Relaxed crystal structures

Na3InP2 (P21/c), relaxed in r2SCAN:
{"group": "P2_1/c", "cell": {"a": 9.395, "b": 7.335, "c": 15.305, "beta": 92.62}, "sites": [["Na", "4e", 0.0605, 0.0103, 0.3953], ["Na", "4e", 0.1171, 0.153, 0.0456], ["Na", "4e", 0.1793, 0.505, 0.3627], ["Na", "4e", 0.3127, 0.0331, 0.65], ["Na", "4e", 0.3751, 0.1522, 0.296], ["Na", "4e", 0.4347, 0.5232, 0.6057], ["In", "4e", 0.1361, 0.6541, 0.7098], ["In", "4e", 0.3738, 0.6415, 0.9586], ["P", "4e", 0.0925, 0.2065, 0.2255], ["P", "4e", 0.1527, 0.7372, 0.5416], ["P", "4e", 0.3747, 0.7398, 0.7936], ["P", "4e", 0.3736, 0.2178, 0.4764]]}

NaPd2In (Fm-3m), relaxed in r2SCAN:
{"group": "Fm-3m", "cell": {"a": 6.496}, "sites": [["In", "4a", 0, 0, 0], ["Na", "4b", 0.5, 0.5, 0.5], ["Pd", "8c", 0.25, 0.25, 0.25]]}

Na2Pd3In (R-3m), relaxed in r2SCAN:
{"group": "R-3m", "cell": {"a": 5.546, "c": 12.96}, "sites": [["In", "3a", 0, 0, 0], ["Na", "6c", 0, 0, 0.3803], ["Pd", "9d", 0.5, 0, 0.5]]}

NaRhIn2 (Cmcm), relaxed in r2SCAN:
{"group": "Cmcm", "cell": {"a": 4.161, "b": 10.747, "c": 7.698}, "sites": [["Na", "4c", 0, 0.4401, 0.25], ["Rh", "4c", 0, 0.7214, 0.25], ["In", "8f", 0, 0.143, 0.0487]]}

Na2LiPd4In (P4/mmm), relaxed in r2SCAN:
{"group": "P4/mmm", "cell": {"a": 4.195, "c": 7.687}, "sites": [["In", "1a", 0, 0, 0], ["Li", "1c", 0.5, 0.5, 0], ["Na", "1d", 0.5, 0.5, 0.5], ["Na", "1b", 0, 0, 0.5], ["Pd", "4i", 0, 0.5, 0.2204]]}

Na2Pd4TlIn (P4/mmm), relaxed in r2SCAN:
{"group": "P4/mmm", "cell": {"a": 4.343, "c": 7.383}, "sites": [["In", "1a", 0, 0, 0], ["Tl", "1d", 0.5, 0.5, 0.5], ["Na", "1c", 0.5, 0.5, 0], ["Na", "1b", 0, 0, 0.5], ["Pd", "4i", 0, 0.5, 0.242]]}

NaPd2In (Cmmm), no spin, relaxed in r2SCAN:
{"group": "Cmmm", "cell": {"a": 6.191, "b": 7.267, "c": 3.044}, "sites": [["Na", "2a", 0, 0, 0], ["Pd", "4f", 0.25, 0.25, 0.5], ["In", "2b", 0.5, 0, 0]]}

KPd2In (Pnma), no spin, relaxed in r2SCAN:
{"group": "Pnma", "cell": {"a": 7.774, "b": 7.118, "c": 6.789}, "sites": [["K", "4c", 0.0131, 0.25, 0.1487], ["Pd", "8d", 0.1564, 0.0607, 0.5776], ["In", "4c", 0.3618, 0.25, 0.84]]}

Na2Pd3AgIn2 (P-4m2), relaxed in r2SCAN:
{"group": "P-4m2", "cell": {"a": 4.481, "c": 7.071}, "sites": [["Ag", "1a", 0, 0, 0], ["Pd", "1b", 0.5, 0.5, 0], ["Pd", "1c", 0.5, 0.5, 0.5], ["Pd", "1d", 0, 0, 0.5], ["In", "2g", 0, 0.5, 0.2624], ["Na", "2g", 0, 0.5, 0.7475]]}

Na2Pd4CdIn (P4/mmm), relaxed in r2SCAN:
{"group": "P4/mmm", "cell": {"a": 4.388, "c": 7.077}, "sites": [["In", "1a", 0, 0, 0], ["Cd", "1d", 0.5, 0.5, 0.5], ["Na", "1c", 0.5, 0.5, 0], ["Na", "1b", 0, 0, 0.5], ["Pd", "4i", 0, 0.5, 0.2448]]}
